Relaxed structures: Fm-3m Na2S(110) on I-42d CuInS2(110)

3 cells of Na2S(110) on 2 of CuInS2(110), with [1-1-2] along [1-10]; the film is strained by −1.0% and −2.0% in the plane and +1.0% along its normal. The learned potential PET-MAD placed the film on the substrate, for up to three pairs of terminations. DFT then relaxed up to 6 Å on each side of the interface, with the rest of the substrate held and the rest of the film rigid, and the same atoms of each slab alone.

The interface (24 Cu, 24 In, 48 Na and 72 S atoms), relaxed in r2SCAN+rVV10:
168
Lattice="4.4591 6.3681 0 -9.0945 6.3681 0 0 0 53.76" pbc="T T F"
S 1.046 3.769 6.828
S -1.272 10.137 6.828
S -1.075 0.843 6.952
S -3.393 7.211 6.952
Cu -0.854 2.984 7.628
In -5.427 5.997 7.561
In 1.35 5.997 7.561
Cu -3.172 9.352 7.628
Cu -4.719 3.312 8.81
Cu 2.058 3.312 8.81
S -2.435 3.916 8.897
S -4.753 10.284 8.897
In -9.027 6.399 8.977
In -2.251 6.399 8.977
S -6.765 7.344 9.117
S 0.012 7.344 9.117
S -5.639 4.064 10.803
S 1.138 4.064 10.803
In -1.183 3.179 10.912
Cu -5.688 6.367 10.912
Cu 1.089 6.367 10.912
In -3.501 9.547 10.912
S -3.504 7.072 11.037
S 3.273 7.072 11.037
S -6.908 7.072 12.749
S -0.131 7.072 12.749
Cu 0 0 12.862
In -4.547 3.184 12.862
In 2.229 3.184 12.862
Cu -2.318 6.368 12.862
S -2.231 4.072 12.975
S -4.549 10.441 12.975
S -1.072 0.888 14.692
S -3.39 7.256 14.692
Cu -1.159 3.184 14.805
In -5.706 6.368 14.805
In 1.071 6.368 14.805
Cu -3.477 9.552 14.805
S 1.028 3.888 14.918
S -1.29 10.256 14.918
S -2.36 3.888 16.636
S -4.678 10.256 16.636
In 0 0 16.749
Cu -4.547 3.184 16.749
Cu 2.23 3.184 16.749
In -2.318 6.368 16.749
S -6.778 7.256 16.862
S -0.001 7.257 16.862
S -5.619 4.072 18.579
S 1.157 4.073 18.579
In -1.159 3.184 18.692
Cu -5.706 6.368 18.692
Cu 1.071 6.368 18.692
In -3.477 9.552 18.692
S -3.519 7.072 18.805
S 3.257 7.072 18.805
S -6.908 7.072 20.523
S -0.131 7.072 20.523
Cu 0 0 20.636
In -4.547 3.184 20.636
In 2.23 3.184 20.636
Cu -2.318 6.368 20.636
S -2.231 4.072 20.749
S -4.549 10.441 20.749
S -1.072 0.888 22.466
S -3.39 7.256 22.466
Cu -1.159 3.184 22.579
In -5.706 6.368 22.579
In 1.071 6.368 22.579
Cu -3.477 9.552 22.579
S 1.028 3.888 22.692
S -1.29 10.256 22.692
S -4.822 10.309 24.269
S -2.3 3.829 24.411
In -0.032 0.036 24.538
Cu -4.474 3.139 24.478
In -2.299 6.292 24.486
Cu 2.108 3.206 24.631
S -6.808 7.276 24.648
S 0.012 7.215 24.676
In -3.39 9.508 26.072
S -5.611 4.124 26.218
S -3.611 7.086 26.461
In -1.168 3.19 26.555
S 1.179 4.065 26.56
Cu -5.899 6.403 26.592
Cu 0.956 6.368 26.635
S 3.222 7.074 26.629
Cu -8.533 6.324 27.712
Cu -2.001 6.321 27.815
S -4.213 10.448 28.171
S -2.552 4.179 28.307
In -0.402 9.549 28.371
S -0.077 7.094 28.543
In -6.493 9.563 28.462
S -6.689 7.106 28.639
Na -3.708 8.537 30.456
Na -3.487 11.649 30.602
Na 0.64 5.331 30.726
S -1.204 10.026 30.696
Na -3.235 5.168 30.83
Na 1.25 8.346 30.819
Na 0.855 1.967 30.911
S -6.149 10.144 30.895
S -1.166 3.542 31.317
S -3.561 6.922 32.992
Na -1.277 8.428 33.047
Na -5.73 5.231 33.098
S -8.041 6.685 33.116
Na -5.873 8.42 33.117
Na 3.163 5.247 33.152
S 0.945 6.841 33.171
Na -1.215 1.954 33.349
Na -1.273 5.253 33.294
Na 1.005 2.027 35.471
S -1.264 3.631 35.472
Na -3.531 5.233 35.472
Na 0.987 5.233 35.472
Na -3.572 8.395 35.471
Na 0.946 8.395 35.471
S -5.841 9.999 35.472
S -1.323 9.999 35.472
Na -3.59 11.601 35.472
Na -1.243 2.049 37.784
Na -5.801 5.211 37.783
Na -1.283 5.211 37.783
Na 3.235 5.211 37.783
S -8.07 6.815 37.784
S -3.552 6.815 37.784
S 0.965 6.815 37.784
Na -5.819 8.417 37.784
Na -1.302 8.417 37.784
Na 1.005 2.027 40.095
S -1.264 3.631 40.096
Na -3.531 5.233 40.096
Na 0.987 5.233 40.096
Na -3.572 8.395 40.095
Na 0.946 8.395 40.095
S -5.841 9.999 40.096
S -1.323 9.999 40.096
Na -3.59 11.601 40.096
Na -1.243 2.049 42.409
Na -5.801 5.211 42.407
Na -1.283 5.211 42.407
Na 3.235 5.211 42.407
S -8.07 6.815 42.408
S -3.552 6.815 42.408
S 0.965 6.815 42.408
Na -5.819 8.417 42.409
Na -1.302 8.417 42.409
Na 1.004 2.017 44.696
Na -3.535 5.242 44.695
Na 0.983 5.242 44.695
Na -3.573 8.385 44.696
Na 0.945 8.385 44.696
Na -3.594 11.61 44.695
S -1.266 3.631 44.769
S -5.842 9.999 44.769
S -1.324 9.999 44.769
Na -1.241 1.926 46.973
Na -5.809 5.331 46.976
Na -1.291 5.331 46.976
Na 3.227 5.331 46.976
S -8.073 6.814 46.956
S -3.555 6.814 46.956
S 0.963 6.815 46.956
Na -5.818 8.294 46.973
Na -1.3 8.294 46.973

The strained slab of Fm-3m Na2S(110) alone (48 Na and 24 S atoms), relaxed in r2SCAN+rVV10:
72
Lattice="4.4591 6.3681 0 -9.0945 6.3681 0 0 0 30.24" pbc="T T F"
Na 1.009 2.147 7.084
S -1.253 3.631 7.107
Na -3.516 5.111 7.089
Na 1.002 5.111 7.089
Na -3.568 8.515 7.084
Na 0.95 8.515 7.084
S -5.83 9.999 7.107
S -1.312 9.999 7.107
Na -3.575 11.479 7.089
S -8.064 6.816 9.293
S -3.546 6.816 9.293
S 0.972 6.816 9.293
Na -1.239 2.059 9.365
Na -5.793 5.204 9.364
Na -1.276 5.204 9.364
Na 3.242 5.204 9.364
Na -5.815 8.427 9.365
Na -1.297 8.427 9.365
Na 1.01 2.027 11.652
S -1.259 3.631 11.653
Na -3.527 5.233 11.653
Na 0.991 5.233 11.653
Na -3.567 8.396 11.652
Na 0.951 8.396 11.652
S -5.836 10 11.653
S -1.318 10 11.653
Na -3.585 11.601 11.653
Na -1.238 2.049 13.965
Na -5.796 5.211 13.964
Na -1.279 5.211 13.964
Na 3.239 5.211 13.964
S -8.066 6.816 13.965
S -3.548 6.816 13.965
S 0.97 6.816 13.965
Na -5.815 8.418 13.965
Na -1.297 8.418 13.965
Na 1.01 2.027 16.276
S -1.259 3.631 16.277
Na -3.527 5.233 16.277
Na 0.991 5.233 16.277
Na -3.567 8.396 16.276
Na 0.951 8.396 16.276
S -5.836 10 16.277
S -1.318 10 16.277
Na -3.585 11.601 16.277
Na -1.238 2.049 18.589
Na -5.796 5.211 18.588
Na -1.279 5.211 18.588
Na 3.239 5.211 18.588
S -8.066 6.816 18.589
S -3.548 6.816 18.589
S 0.97 6.816 18.589
Na -5.815 8.418 18.589
Na -1.297 8.418 18.589
Na 1.009 2.018 20.877
S -1.261 3.632 20.95
Na -3.531 5.242 20.876
Na 0.987 5.242 20.876
Na -3.568 8.386 20.877
Na 0.95 8.386 20.877
S -5.838 10 20.95
S -1.32 10 20.95
Na -3.59 11.61 20.876
S -8.068 6.815 23.137
S -3.551 6.815 23.137
S 0.967 6.815 23.137
Na -1.237 1.926 23.154
Na -5.804 5.331 23.157
Na -1.287 5.331 23.157
Na 3.231 5.331 23.157
Na -5.813 8.294 23.154
Na -1.295 8.294 23.154
